Relaxed structures from a DFT study of interstitial O at the intrinsic stacking fault on (111) in Ge (Fd-3m)

They can include metastable forms, forms that only their symmetry keeps from distorting, and reference structures, such as a clean host or a free molecule. Many lattices were held, and may come from another functional. Learned potentials proposed many of the starting structures, and made any amorphous part.

A periodic cell with the fault and a point defect at one site (192 Ge and 1 O atoms), relaxed in r2SCAN:
193
Lattice="12.0491 -6.9566 0 0 13.9131 0 0 0 26.2725" pbc="T T T"
Ge 10.034 -3.489 2.44
Ge 4.005 -0.005 2.441
Ge 8.024 -0.006 2.439
Ge 12.04 -0.012 2.431
Ge 2 3.472 2.441
Ge 6.013 3.472 2.444
Ge 10.03 3.472 2.433
Ge 4.007 6.955 2.441
Ge 8.02 6.95 2.432
Ge 12.04 6.951 2.44
Ge 1.997 10.433 2.442
Ge 6.01 10.434 2.431
Ge 12.039 2.307 3.244
Ge 8.015 9.272 3.242
Ge 12.044 -4.645 3.264
Ge 6.014 -1.163 3.258
Ge 10.032 -1.169 3.253
Ge 4.004 2.311 3.268
Ge 8.024 2.314 3.257
Ge 2 5.791 3.257
Ge 6.014 5.792 3.257
Ge 10.029 5.791 3.251
Ge 4.006 9.275 3.26
Ge 1.998 12.751 3.266
Ge 12.04 -4.648 5.726
Ge 6.01 -1.164 5.718
Ge 10.026 -1.175 5.711
Ge 3.996 2.304 5.733
Ge 8.022 2.312 5.715
Ge 12.035 2.297 5.698
Ge 1.997 5.79 5.717
Ge 6.009 5.789 5.716
Ge 10.024 5.789 5.708
Ge 4.002 9.275 5.72
Ge 8.005 9.272 5.696
Ge 1.991 12.745 5.727
Ge 8.016 -2.33 6.531
Ge 12.038 -2.326 6.534
Ge 10.029 1.143 6.524
Ge 6.016 1.154 6.537
Ge 4.004 4.628 6.537
Ge 8.019 4.632 6.532
Ge 12.029 4.61 6.512
Ge 1.996 8.109 6.533
Ge 6.007 8.109 6.532
Ge 10.01 8.117 6.503
Ge 4.004 11.594 6.546
Ge 1.989 1.143 6.574
Ge 9.988 8.118 8.948
Ge 8.014 -2.333 8.989
Ge 12.036 -2.323 8.991
Ge 1.976 1.136 9.049
Ge 10.025 1.135 8.978
Ge 6.012 1.155 8.994
Ge 4.004 4.628 8.993
Ge 8.015 4.629 8.989
Ge 12.018 4.6 8.96
Ge 1.992 8.115 8.991
Ge 5.999 8.11 8.99
Ge 4.005 11.598 9.007
Ge 11.963 6.92 9.744
Ge 10.028 -3.486 9.805
Ge 4.017 0.004 9.848
Ge 8.022 -0.017 9.812
Ge 12.039 -0.006 9.815
Ge 10.011 3.444 9.804
Ge 1.994 3.474 9.816
Ge 6.013 3.472 9.82
Ge 3.997 6.949 9.816
Ge 8.004 6.951 9.809
Ge 1.991 10.437 9.812
Ge 6.008 10.425 9.824
Ge 11.701 6.693 12.172
Ge 10.033 -3.471 12.282
Ge 8.094 -0.067 12.284
Ge 4.229 0.038 12.313
Ge 9.929 3.332 12.275
Ge 2.001 3.527 12.283
Ge 6.021 3.488 12.298
Ge 0.038 6.955 12.292
Ge 4.017 6.964 12.291
Ge 8.002 6.963 12.287
Ge 5.984 10.426 12.302
Ge 1.976 10.468 12.287
O 1.3 -0.009 12.822
Ge 8.006 -2.358 13.124
Ge 3.993 -2.276 13.128
Ge 12.039 -2.314 13.135
Ge 10.057 1.063 13.133
Ge 6.19 1.178 13.138
Ge 11.897 4.456 13.095
Ge 8.018 4.641 13.118
Ge 4.014 4.656 13.128
Ge 2.028 8.14 13.114
Ge 6.005 8.114 13.125
Ge 9.985 8.141 13.126
Ge 2.405 1.329 13.265
Ge 10.057 -5.786 15.593
Ge 4.021 -2.299 15.603
Ge 8.043 -2.31 15.6
Ge 6.071 1.169 15.612
Ge 10.064 1.163 15.605
Ge 0.015 4.646 15.613
Ge 8.044 4.646 15.595
Ge 12.047 4.644 15.557
Ge 4.037 4.664 15.607
Ge 2.027 8.127 15.591
Ge 6.044 8.133 15.6
Ge 2.109 1.238 15.692
Ge 6.033 -3.46 16.423
Ge 10.051 -3.469 16.422
Ge 0.052 0.025 16.352
Ge 8.065 0.005 16.437
Ge 6.041 3.49 16.426
Ge 10.055 3.492 16.419
Ge 0.024 6.967 16.427
Ge 4.039 6.98 16.425
Ge 8.052 6.965 16.419
Ge 2.009 10.449 16.405
Ge 4.074 0.008 16.467
Ge 2.037 3.54 16.483
Ge 0.024 0.009 18.829
Ge 6.034 -3.47 18.881
Ge 10.051 -3.472 18.879
Ge 4.052 0.002 18.912
Ge 8.052 0.002 18.892
Ge 2.021 3.511 18.923
Ge 6.035 3.487 18.883
Ge 10.048 3.484 18.875
Ge 0.017 6.966 18.885
Ge 4.03 6.968 18.883
Ge 8.047 6.963 18.876
Ge 2.012 10.446 18.866
Ge 8.042 -4.632 19.696
Ge 6.051 -1.16 19.721
Ge 10.06 -1.155 19.703
Ge 2.021 -1.149 19.686
Ge 0.011 2.32 19.688
Ge 4.031 2.329 19.71
Ge 8.043 2.325 19.699
Ge 2.023 5.824 19.726
Ge 6.038 5.806 19.698
Ge 10.065 5.809 19.678
Ge 0.009 9.286 19.696
Ge 4.021 9.288 19.693
Ge 2.01 -1.154 22.148
Ge 0.003 2.317 22.149
Ge 10.05 5.803 22.143
Ge 8.037 -4.636 22.155
Ge 6.038 -1.16 22.174
Ge 10.049 -1.159 22.16
Ge 4.023 2.324 22.166
Ge 8.037 2.322 22.158
Ge 2.015 5.811 22.177
Ge 6.03 5.802 22.157
Ge 0.003 9.281 22.156
Ge 4.017 9.283 22.153
Ge 10.045 -5.796 22.972
Ge 4.018 -2.313 22.972
Ge 8.044 -2.32 22.984
Ge 2.012 1.162 22.973
Ge 6.031 1.163 22.982
Ge 10.045 1.162 22.974
Ge 0.007 4.636 22.974
Ge 4.023 4.644 22.982
Ge 8.04 4.643 22.968
Ge 2.011 8.129 22.985
Ge 6.025 8.122 22.972
Ge 0.004 11.6 22.973
Ge 8.033 -2.323 25.44
Ge 12.047 -2.325 25.432
Ge 2.004 1.158 25.433
Ge 6.022 1.158 25.439
Ge 10.037 1.157 25.432
Ge 4.015 4.638 25.44
Ge 8.029 4.636 25.429
Ge 12.045 4.638 25.432
Ge 2.004 8.12 25.441
Ge 6.019 8.117 25.431
Ge 10.037 8.112 25.431
Ge 4.009 11.596 25.43
Ge 12.045 -0.005 26.247
Ge 10.037 3.477 26.248
Ge 8.027 6.955 26.247
Ge 6.017 10.436 26.247
Ge 10.041 -3.484 26.255
Ge 4.011 -0.001 26.254
Ge 8.03 -0.002 26.254
Ge 2.006 3.475 26.254
Ge 6.021 3.477 26.257
Ge 4.012 6.958 26.255
Ge 12.045 6.955 26.253
Ge 2.003 10.439 26.257

A periodic cell with the fault and a point defect at one site (192 Ge and 1 O atoms), relaxed in r2SCAN:
193
Lattice="12.0491 -6.9566 0 0 13.9131 0 0 0 26.2725" pbc="T T T"
Ge 10.03 -3.482 2.429
Ge 4.008 0.001 2.439
Ge 8.018 0.004 2.425
Ge 12.045 -0.007 2.437
Ge 2.003 3.476 2.437
Ge 6.016 3.477 2.438
Ge 10.035 3.475 2.437
Ge 4.012 6.953 2.438
Ge 8.022 6.951 2.444
Ge 12.041 6.952 2.429
Ge 2.002 10.424 2.426
Ge 6.018 10.436 2.439
Ge 12.04 -4.641 3.245
Ge 10.023 -1.158 3.233
Ge 2 12.742 3.237
Ge 6.016 -1.157 3.258
Ge 4.01 2.32 3.263
Ge 8.025 2.318 3.255
Ge 12.043 2.312 3.251
Ge 2.007 5.793 3.261
Ge 6.012 5.79 3.269
Ge 10.035 5.795 3.254
Ge 4.011 9.273 3.255
Ge 8.025 9.273 3.255
Ge 12.033 -4.643 5.701
Ge 6.01 -1.156 5.719
Ge 10.007 -1.156 5.684
Ge 4.001 2.315 5.725
Ge 8.019 2.319 5.716
Ge 12.037 2.307 5.71
Ge 2.001 5.79 5.723
Ge 6 5.783 5.735
Ge 10.03 5.793 5.712
Ge 4.007 9.271 5.716
Ge 8.018 9.27 5.714
Ge 1.995 12.73 5.689
Ge 8.016 -2.322 6.529
Ge 12.012 -2.31 6.482
Ge 1.989 1.129 6.495
Ge 6.013 1.164 6.546
Ge 10.025 1.153 6.527
Ge 8.024 4.637 6.536
Ge 12.037 4.625 6.521
Ge 1.999 8.112 6.533
Ge 6.013 8.108 6.536
Ge 10.029 8.113 6.529
Ge 4.005 11.592 6.531
Ge 3.994 4.623 6.586
Ge 11.974 -2.307 8.921
Ge 1.971 1.11 8.938
Ge 8 -2.324 8.987
Ge 10.022 1.147 8.986
Ge 6.013 1.17 9.007
Ge 8.012 4.634 8.993
Ge 12.029 4.614 8.976
Ge 1.998 8.114 8.991
Ge 6.008 8.104 8.993
Ge 10.024 8.111 8.987
Ge 3.998 11.599 8.99
Ge 3.96 4.602 9.066
Ge 1.875 3.425 9.704
Ge 10.007 -3.479 9.804
Ge 3.998 0.01 9.808
Ge 8.015 -0.007 9.82
Ge 12.037 -0.006 9.798
Ge 10.026 3.464 9.807
Ge 4 6.948 9.822
Ge 12.019 6.922 9.801
Ge 8.022 6.953 9.816
Ge 1.997 10.433 9.813
Ge 6 10.429 9.812
Ge 6.017 3.487 9.856
Ge 1.668 3.231 12.132
Ge 10.032 -3.461 12.284
Ge 6.043 -3.45 12.287
Ge 3.997 0.048 12.284
Ge 8.01 0.003 12.297
Ge 10.125 3.426 12.28
Ge 6.268 3.523 12.318
Ge 11.964 6.837 12.276
Ge 0.007 6.973 12.276
Ge 4.037 7.034 12.29
Ge 8.043 6.976 12.293
Ge 2.06 10.445 12.289
O 3.396 3.573 12.461
Ge 10.04 -5.784 13.113
Ge 4.049 -2.281 13.111
Ge 8.034 -2.306 13.12
Ge 12.019 -2.283 13.127
Ge 1.883 1.014 13.102
Ge 10.032 1.135 13.12
Ge 6.02 1.208 13.126
Ge 8.222 4.668 13.138
Ge 2.012 8.133 13.129
Ge 6.045 8.161 13.126
Ge 0.035 11.519 13.128
Ge 4.425 4.817 13.229
Ge 10.052 -5.788 15.591
Ge 4.034 -2.307 15.589
Ge 8.048 -2.304 15.596
Ge 2.005 1.16 15.567
Ge 6.033 1.176 15.6
Ge 10.052 1.168 15.596
Ge 8.075 4.649 15.609
Ge 0.009 4.651 15.595
Ge 2.022 8.126 15.606
Ge 6.043 8.138 15.603
Ge 0.02 11.596 15.601
Ge 4.08 4.685 15.656
Ge 6.042 -3.459 16.423
Ge 10.054 -3.471 16.418
Ge 0.009 0.009 16.418
Ge 4.021 0.013 16.406
Ge 8.043 0.015 16.421
Ge 2.037 3.492 16.368
Ge 6.067 3.488 16.448
Ge 10.068 3.482 16.435
Ge 0.011 6.968 16.421
Ge 8.049 6.969 16.423
Ge 2.03 10.445 16.424
Ge 4.04 6.997 16.456
Ge 2.028 3.486 18.841
Ge 6.037 -3.466 18.88
Ge 10.054 -3.472 18.875
Ge 0.007 0.005 18.875
Ge 4.022 0.011 18.866
Ge 8.043 0.008 18.878
Ge 6.055 3.483 18.896
Ge 10.06 3.481 18.889
Ge 0.01 6.963 18.877
Ge 4.029 6.981 18.903
Ge 8.044 6.966 18.88
Ge 2.025 10.444 18.881
Ge 8.045 -4.628 19.696
Ge 10.051 -1.153 19.694
Ge 2.018 -1.149 19.694
Ge 6.031 -1.147 19.691
Ge 0.019 2.328 19.681
Ge 4.03 2.329 19.684
Ge 8.056 2.321 19.712
Ge 2.02 5.8 19.685
Ge 6.038 5.807 19.702
Ge 10.051 5.803 19.697
Ge 0.019 9.28 19.701
Ge 4.032 9.295 19.714
Ge 0.009 2.323 22.145
Ge 4.021 2.325 22.145
Ge 2.014 5.796 22.146
Ge 8.039 -4.632 22.154
Ge 2.014 -1.154 22.154
Ge 6.028 -1.152 22.151
Ge 10.047 -1.157 22.154
Ge 8.045 2.32 22.166
Ge 6.033 5.804 22.16
Ge 10.047 5.8 22.155
Ge 0.01 9.277 22.158
Ge 4.025 9.287 22.168
Ge 10.048 -5.793 22.968
Ge 4.022 -2.308 22.979
Ge 8.036 -2.313 22.97
Ge 2.015 1.165 22.97
Ge 6.028 1.166 22.969
Ge 10.052 1.16 22.979
Ge 0.006 4.639 22.97
Ge 4.022 4.642 22.97
Ge 8.04 4.642 22.977
Ge 2.017 8.115 22.97
Ge 6.033 8.122 22.978
Ge 0.006 11.597 22.972
Ge 4.016 -2.314 25.436
Ge 8.03 -2.317 25.428
Ge 2.008 1.161 25.429
Ge 6.02 1.163 25.426
Ge 10.045 1.158 25.436
Ge 0 4.635 25.429
Ge 4.017 4.638 25.429
Ge 8.033 4.638 25.435
Ge 2.01 8.111 25.428
Ge 6.026 8.118 25.436
Ge 10.039 8.115 25.428
Ge 0 11.593 25.43
Ge 10.038 -3.479 26.244
Ge -0.001 0 26.244
Ge 8.028 0.004 26.242
Ge 2.009 3.479 26.25
Ge 2.008 10.43 26.242
Ge 6.024 -3.475 26.253
Ge 4.016 0.005 26.253
Ge 6.023 3.479 26.251
Ge 10.041 3.478 26.251
Ge 0.003 6.952 26.252
Ge 4.018 6.956 26.251
Ge 8.031 6.956 26.255

A periodic cell with the fault and a point defect at one site (192 Ge and 1 O atoms), relaxed in r2SCAN:
193
Lattice="12.0491 -6.9566 0 0 13.9131 0 0 0 26.2725" pbc="T T T"
Ge 6 -3.465 2.407
Ge 10.038 -3.476 2.427
Ge 0 -0.001 2.432
Ge 4.018 0.001 2.432
Ge 8.031 0 2.44
Ge 2.012 3.482 2.427
Ge 6.033 3.482 2.428
Ge 10.039 3.471 2.426
Ge 0 6.945 2.427
Ge 4.015 6.956 2.44
Ge 8.028 6.956 2.427
Ge 2.007 10.431 2.432
Ge 8.003 -4.622 3.196
Ge 2.011 -1.161 3.246
Ge 0.005 2.324 3.235
Ge 4.026 2.325 3.234
Ge 10.038 5.789 3.235
Ge -0.001 9.261 3.232
Ge 6.023 -1.158 3.256
Ge 10.04 -1.161 3.255
Ge 8.034 2.319 3.258
Ge 2.009 5.795 3.258
Ge 6.025 5.797 3.256
Ge 4.014 9.275 3.256
Ge 7.975 9.307 5.632
Ge 2.014 -1.164 5.702
Ge 6.025 -1.157 5.718
Ge 10.041 -1.162 5.716
Ge 0.001 2.325 5.686
Ge 4.033 2.33 5.684
Ge 8.034 2.319 5.719
Ge 12.047 2.294 5.681
Ge 2.009 5.794 5.719
Ge 6.026 5.797 5.716
Ge 10.036 5.791 5.685
Ge 4.013 9.272 5.717
Ge 9.978 -5.761 6.372
Ge 4.019 -2.321 6.534
Ge 8.032 -2.319 6.533
Ge 2.032 1.17 6.485
Ge 6.025 1.162 6.534
Ge 10.043 1.156 6.536
Ge 0 4.633 6.535
Ge 4.02 4.637 6.536
Ge 8.036 4.64 6.535
Ge 2.006 8.114 6.534
Ge 6.024 8.116 6.534
Ge 0.002 11.564 6.478
Ge 9.975 -5.76 8.781
Ge 2.068 1.176 8.934
Ge 0.016 11.527 8.924
Ge 4.03 -2.328 8.993
Ge 8.05 -2.336 8.999
Ge 6.04 1.154 8.996
Ge 10.052 1.156 8.998
Ge 0.001 4.627 8.997
Ge 4.026 4.628 8.997
Ge 8.043 4.642 8.997
Ge 2.02 8.104 8.996
Ge 6.046 8.107 8.999
Ge 12.015 6.97 9.366
Ge 6.037 -3.486 9.821
Ge 10.056 -3.523 9.809
Ge 4.033 -0.009 9.817
Ge 8.048 -0.012 9.814
Ge 2.013 3.472 9.817
Ge 6.039 3.474 9.821
Ge 10.051 3.478 9.817
Ge 0.01 6.947 9.821
Ge 4.033 6.948 9.814
Ge 8.078 6.967 9.81
Ge 2.024 10.424 9.817
O 11.479 7.237 11.05
Ge 6.04 -3.488 12.301
Ge 10.057 -3.523 12.306
Ge 4.035 -0.01 12.298
Ge 8.049 -0.011 12.292
Ge 2.014 3.472 12.299
Ge 6.04 3.474 12.299
Ge 10.052 3.478 12.3
Ge 0.011 6.947 12.299
Ge 4.034 6.947 12.292
Ge 8.079 6.967 12.306
Ge 2.026 10.424 12.299
Ge 12.017 6.97 12.732
Ge 4.031 -2.328 13.129
Ge 8.055 -2.332 13.118
Ge 6.043 1.151 13.121
Ge 10.05 1.156 13.119
Ge -0.001 4.625 13.126
Ge 4.024 4.629 13.12
Ge 8.043 4.644 13.126
Ge 2.023 8.103 13.121
Ge 6.044 8.101 13.118
Ge 2.069 1.175 13.18
Ge 0.018 11.528 13.191
Ge 9.978 -5.761 13.336
Ge 8.031 -2.317 15.601
Ge 12.047 -2.328 15.609
Ge 2.024 1.168 15.649
Ge 6.024 1.16 15.601
Ge 10.039 1.155 15.599
Ge 4.017 4.637 15.599
Ge 8.038 4.641 15.609
Ge 2.006 8.113 15.601
Ge 6.019 8.113 15.601
Ge 4.015 11.593 15.609
Ge -0.001 11.569 15.657
Ge 9.983 8.147 15.763
Ge 4.026 -0.005 16.445
Ge 8.03 0.001 16.423
Ge 12.047 -0.004 16.423
Ge 2.012 3.489 16.445
Ge 6.027 3.48 16.423
Ge 10.031 3.466 16.448
Ge 4.013 6.956 16.423
Ge 12.04 6.96 16.446
Ge 2.019 10.425 16.449
Ge 6.026 10.432 16.425
Ge 10.032 -3.438 16.487
Ge 7.992 6.943 16.487
Ge 10.038 -3.458 18.928
Ge 4.022 -0.007 18.897
Ge 8.031 -0.001 18.882
Ge 12.047 -0.001 18.883
Ge 2.007 3.483 18.897
Ge 6.021 3.475 18.883
Ge 10.032 3.471 18.899
Ge 8.011 6.944 18.928
Ge 4.013 6.953 18.882
Ge 2.014 10.428 18.899
Ge 6.025 10.431 18.884
Ge 0.002 13.909 18.897
Ge 6.03 -1.165 19.706
Ge 10.039 -1.142 19.723
Ge 0 2.319 19.709
Ge 4.016 2.316 19.703
Ge 8.025 2.314 19.707
Ge 2.006 5.802 19.706
Ge 6.006 5.786 19.723
Ge 10.039 5.793 19.709
Ge 0 9.272 19.704
Ge 4.022 9.269 19.707
Ge 8.029 9.275 19.714
Ge 2.01 12.75 19.708
Ge 6.025 -1.162 22.161
Ge 10.038 -1.151 22.173
Ge -0.001 2.317 22.164
Ge 4.015 2.317 22.161
Ge 8.027 2.315 22.163
Ge 12.047 2.316 22.162
Ge 2.006 5.799 22.162
Ge 6.013 5.791 22.173
Ge 10.039 5.794 22.164
Ge 4.017 9.272 22.162
Ge 8.028 9.275 22.169
Ge 2.005 12.753 22.161
Ge 8.032 -2.317 22.982
Ge 12.048 -2.318 22.974
Ge 2.008 1.158 22.978
Ge 6.022 1.157 22.98
Ge 10.038 1.164 22.985
Ge 4.009 4.634 22.985
Ge 8.03 4.635 22.974
Ge 2.007 8.116 22.979
Ge 6.021 8.113 22.982
Ge 10.039 8.115 22.978
Ge -0.001 11.592 22.978
Ge 4.013 11.594 22.969
Ge 8.029 -2.317 25.436
Ge 2.008 1.159 25.434
Ge 6.024 1.159 25.435
Ge 10.039 1.158 25.437
Ge -0.001 4.635 25.427
Ge 4.015 4.637 25.437
Ge 8.033 4.636 25.427
Ge 12.047 4.635 25.434
Ge 2.007 8.114 25.435
Ge 6.02 8.115 25.436
Ge 10.039 8.115 25.434
Ge 4.007 11.597 25.421
Ge 6.011 -3.472 26.232
Ge 10.04 -3.476 26.245
Ge 0 -0.001 26.248
Ge 4.016 -0.001 26.249
Ge 2.008 3.479 26.247
Ge 6.028 3.48 26.246
Ge 10.039 3.476 26.247
Ge -0.001 6.951 26.245
Ge 8.03 6.954 26.245
Ge 2.008 10.433 26.249
Ge 8.031 0 26.255
Ge 4.014 6.955 26.255

A periodic cell with the fault and a point defect at one site (192 Ge and 1 O atoms), relaxed in r2SCAN:
193
Lattice="12.0491 -6.9566 0 0 13.9131 0 0 0 26.2725" pbc="T T T"
Ge 10.042 -3.488 2.43
Ge 4.018 -0.004 2.443
Ge 8.032 -0.011 2.435
Ge 2.008 3.468 2.439
Ge 6.025 3.466 2.438
Ge 10.04 3.468 2.436
Ge -0.001 6.946 2.432
Ge 4.018 6.938 2.429
Ge 8.033 6.948 2.435
Ge 2.01 10.407 2.415
Ge 6.024 10.425 2.433
Ge 0.001 13.899 2.438
Ge 10.041 -1.169 3.25
Ge 0 9.263 3.25
Ge 4.019 9.253 3.243
Ge 8.034 9.269 3.249
Ge 2.012 12.719 3.225
Ge 6.025 -1.17 3.256
Ge -0.001 2.308 3.253
Ge 4.016 2.317 3.272
Ge 8.034 2.307 3.256
Ge 2.007 5.788 3.253
Ge 6.028 5.785 3.254
Ge 10.04 5.787 3.257
Ge 12.045 -4.658 5.713
Ge 6.027 -1.176 5.716
Ge 10.042 -1.176 5.708
Ge 4.015 2.31 5.738
Ge 8.032 2.303 5.716
Ge 12.048 2.299 5.71
Ge 2.008 5.791 5.712
Ge 6.026 5.777 5.714
Ge 10.037 5.78 5.717
Ge 4.022 9.245 5.7
Ge 8.034 9.265 5.708
Ge 2.011 12.695 5.673
Ge 8.038 -2.331 6.535
Ge 2.003 1.096 6.467
Ge 6.026 1.143 6.538
Ge 10.042 1.143 6.533
Ge 0.005 4.624 6.523
Ge 8.031 4.619 6.541
Ge 12.045 4.615 6.526
Ge 2.009 8.106 6.537
Ge 6.035 8.099 6.529
Ge 10.036 8.102 6.531
Ge 4.028 11.553 6.52
Ge 4.01 4.643 6.551
Ge 2.064 0.726 8.878
Ge 8.054 -2.299 8.993
Ge 12.014 -2.312 8.978
Ge 5.99 1.142 8.991
Ge 10.037 1.153 8.991
Ge 8.018 4.594 9
Ge 12.026 4.598 8.985
Ge 4.079 4.816 9.003
Ge 2.001 8.111 8.997
Ge 6.106 8.123 8.985
Ge 10.032 8.107 8.988
Ge 4.085 11.42 8.973
O 2.621 2.224 9.681
Ge 6.111 -3.523 9.827
Ge 10.039 -3.487 9.83
Ge 4.103 -0.226 9.786
Ge 8.026 0.017 9.814
Ge 12.036 -0.001 9.821
Ge 5.977 3.476 9.823
Ge 10.03 3.451 9.818
Ge 8.053 6.91 9.822
Ge 12.001 6.901 9.813
Ge 4.078 7.086 9.831
Ge 2.001 10.417 9.815
Ge 2.058 3.897 9.983
Ge 4.008 0.005 12.249
Ge 6.031 -3.454 12.299
Ge 10.043 -3.462 12.308
Ge 0.004 0.024 12.282
Ge 8.036 0.021 12.291
Ge 12.036 0.03 12.303
Ge 6.009 3.492 12.298
Ge 10.038 3.507 12.293
Ge 4.033 7 12.307
Ge 8.03 6.97 12.298
Ge 2.008 10.445 12.292
Ge 1.99 3.625 12.406
Ge 2.015 1.228 13.044
Ge 10.04 -5.786 13.119
Ge 4.009 -2.298 13.118
Ge 8.034 -2.297 13.124
Ge 6.012 1.165 13.102
Ge 10.034 1.193 13.124
Ge 8.022 4.651 13.121
Ge 2.005 8.132 13.127
Ge 6.034 8.148 13.135
Ge 0.006 11.617 13.117
Ge 12.002 -2.259 13.193
Ge 4.043 4.695 13.175
Ge 2.011 1.187 15.543
Ge 10.042 -5.784 15.597
Ge 4.015 -2.307 15.594
Ge 8.032 -2.3 15.601
Ge 12.027 -2.288 15.65
Ge 6.017 1.17 15.584
Ge 10.038 1.18 15.6
Ge 4.032 4.672 15.637
Ge 8.031 4.652 15.598
Ge 2.006 8.129 15.605
Ge 6.031 8.137 15.608
Ge 0.001 11.611 15.593
Ge 6.025 -3.458 16.424
Ge 10.029 -3.469 16.439
Ge 0.013 0.023 16.402
Ge 4.006 0.018 16.402
Ge 8.029 0.02 16.417
Ge 12.044 0.031 16.443
Ge 2.009 3.497 16.411
Ge 6.031 3.485 16.428
Ge 10.042 3.498 16.419
Ge 4.021 6.988 16.44
Ge 8.036 6.97 16.423
Ge 2.008 10.45 16.42
Ge 6.022 -3.466 18.88
Ge 10.033 -3.474 18.89
Ge 0.004 0.013 18.864
Ge 4.01 0.012 18.863
Ge 8.03 0.012 18.875
Ge 12.046 0.018 18.893
Ge 2.007 3.485 18.869
Ge 6.027 3.482 18.882
Ge 10.041 3.49 18.877
Ge 4.016 6.974 18.891
Ge 8.032 6.966 18.879
Ge 2.006 10.446 18.878
Ge 8.026 -4.631 19.703
Ge 10.037 -1.15 19.696
Ge 2.008 -1.148 19.691
Ge 6.02 -1.145 19.689
Ge 0.001 2.327 19.693
Ge 4.014 2.326 19.692
Ge 8.036 2.328 19.699
Ge 2.007 5.804 19.692
Ge 6.025 5.804 19.695
Ge 10.045 5.81 19.689
Ge -0.001 9.292 19.703
Ge 4.015 9.292 19.703
Ge 6.021 -1.154 22.149
Ge 2.007 5.795 22.15
Ge 10.042 5.801 22.15
Ge 2.007 -1.155 22.151
Ge 10.038 -1.157 22.154
Ge 0 2.32 22.153
Ge 4.014 2.319 22.151
Ge 8.034 2.321 22.156
Ge 12.048 2.324 22.159
Ge 6.024 5.798 22.154
Ge 4.015 9.282 22.159
Ge 8.028 9.276 22.159
Ge 10.041 -5.795 22.971
Ge 4.016 -2.312 22.974
Ge 8.029 -2.316 22.97
Ge 2.008 1.161 22.974
Ge 6.024 1.162 22.971
Ge 10.041 1.161 22.975
Ge -0.001 4.639 22.97
Ge 4.016 4.636 22.97
Ge 8.034 4.64 22.971
Ge 2.008 8.114 22.966
Ge 6.022 8.116 22.974
Ge 0 11.599 22.973
Ge 4.016 -2.32 25.432
Ge 8.03 -2.322 25.429
Ge 2.008 1.154 25.433
Ge 6.024 1.155 25.43
Ge 10.04 1.155 25.432
Ge 0 4.632 25.429
Ge 4.016 4.629 25.428
Ge 8.033 4.634 25.431
Ge 2.008 8.105 25.422
Ge 6.023 8.11 25.432
Ge 10.041 8.111 25.43
Ge -0.001 11.591 25.431
Ge 10.04 -3.483 26.244
Ge 8.032 -0.005 26.249
Ge 10.041 3.474 26.25
Ge 4.016 6.947 26.244
Ge 0 6.95 26.246
Ge 8.033 6.952 26.249
Ge 2.008 10.422 26.235
Ge 6.024 10.43 26.247
Ge 4.017 -0.001 26.255
Ge 2.008 3.473 26.251
Ge 6.025 3.473 26.25
Ge 0 13.908 26.252
